Relaxed surfaces of MoRh (Pmma)

Miller indices refer to the conventional cell with roughly a = 4.4 Å, b = 2.7 Å, c = 4.8 Å. A slab's termination, or an adsorbate's site, needn't be the most stable one. Unless it was free, the lattice is the bulk crystal's, which may come from another functional.

A (100) slab (4 Mo and 4 Rh atoms), relaxed in r2SCAN:
8
Lattice="2.734 0 0 0 4.8072 0 0 0 21.1887" pbc="T T F"
Rh 1.367 3.232 7.304
Mo 0 0.801 7.438
Mo 0 3.99 9.403
Rh 1.367 1.552 9.525
Rh 1.367 3.255 11.663
Mo 0 0.817 11.786
Mo 0 4.006 13.75
Rh 1.367 1.575 13.885

A (100) slab with S added as an adsorbate (16 Mo, 16 Rh and 1 S atoms), relaxed in r2SCAN with the first 16 atoms held:
33
Lattice="5.4681 4.8072 0 -5.4681 4.8072 0 0 0 21.1887" pbc="T T F"
Rh -1.367 3.232 6.054
Rh 1.367 3.232 6.054
Rh -1.367 8.04 6.054
Rh 1.367 8.04 6.054
Mo 0 0.801 6.188
Mo -2.734 5.608 6.188
Mo 0 5.608 6.188
Mo 2.734 5.608 6.188
Mo -2.734 3.99 8.153
Mo 0 3.99 8.153
Mo 2.734 3.99 8.153
Mo 0 8.797 8.153
Rh -1.367 1.552 8.275
Rh 1.367 1.552 8.275
Rh -1.367 6.359 8.275
Rh 1.367 6.359 8.275
Rh -1.367 3.26 10.424
Rh 1.375 3.255 10.398
Rh -1.367 8.055 10.425
Rh 1.359 8.062 10.398
Mo -0.001 0.826 10.522
Mo -2.74 5.634 10.544
Mo 0.007 5.634 10.544
Mo 2.735 5.633 10.522
Mo 2.699 3.998 12.487
Mo 0.036 8.805 12.487
Rh -1.367 1.534 12.617
Rh 1.343 1.599 12.622
Mo -2.712 4.015 12.572
Mo -0.022 4.015 12.572
Rh 1.392 6.407 12.622
Rh -1.366 6.477 12.671
S -1.368 4.842 14.373

A (100) slab with S added as an adsorbate (16 Mo, 16 Rh and 1 S atoms), relaxed in r2SCAN with the first 16 atoms held:
33
Lattice="5.4681 4.8072 0 -5.4681 4.8072 0 0 0 21.1887" pbc="T T F"
Rh -1.367 3.232 6.054
Rh 1.367 3.232 6.054
Rh -1.367 8.04 6.054
Rh 1.367 8.04 6.054
Mo 0 0.801 6.188
Mo -2.734 5.608 6.188
Mo 0 5.608 6.188
Mo 2.734 5.608 6.188
Mo -2.734 3.99 8.153
Mo 0 3.99 8.153
Mo 2.734 3.99 8.153
Mo 0 8.797 8.153
Rh -1.367 1.552 8.275
Rh 1.367 1.552 8.275
Rh -1.367 6.359 8.275
Rh 1.367 6.359 8.275
Rh -1.374 3.254 10.393
Rh 1.374 3.254 10.393
Rh -1.364 8.057 10.428
Rh 1.364 8.057 10.428
Mo 0 0.819 10.521
Mo -2.728 5.626 10.54
Mo 2.728 5.626 10.54
Mo 0 5.65 10.533
Mo 0 3.917 12.521
Mo -2.757 3.997 12.507
Mo 2.757 3.997 12.507
Mo 0 8.874 12.524
Rh -1.371 1.573 12.627
Rh 1.371 1.573 12.627
Rh -1.368 6.475 12.686
Rh 1.368 6.475 12.686
S 0 5.445 14.279
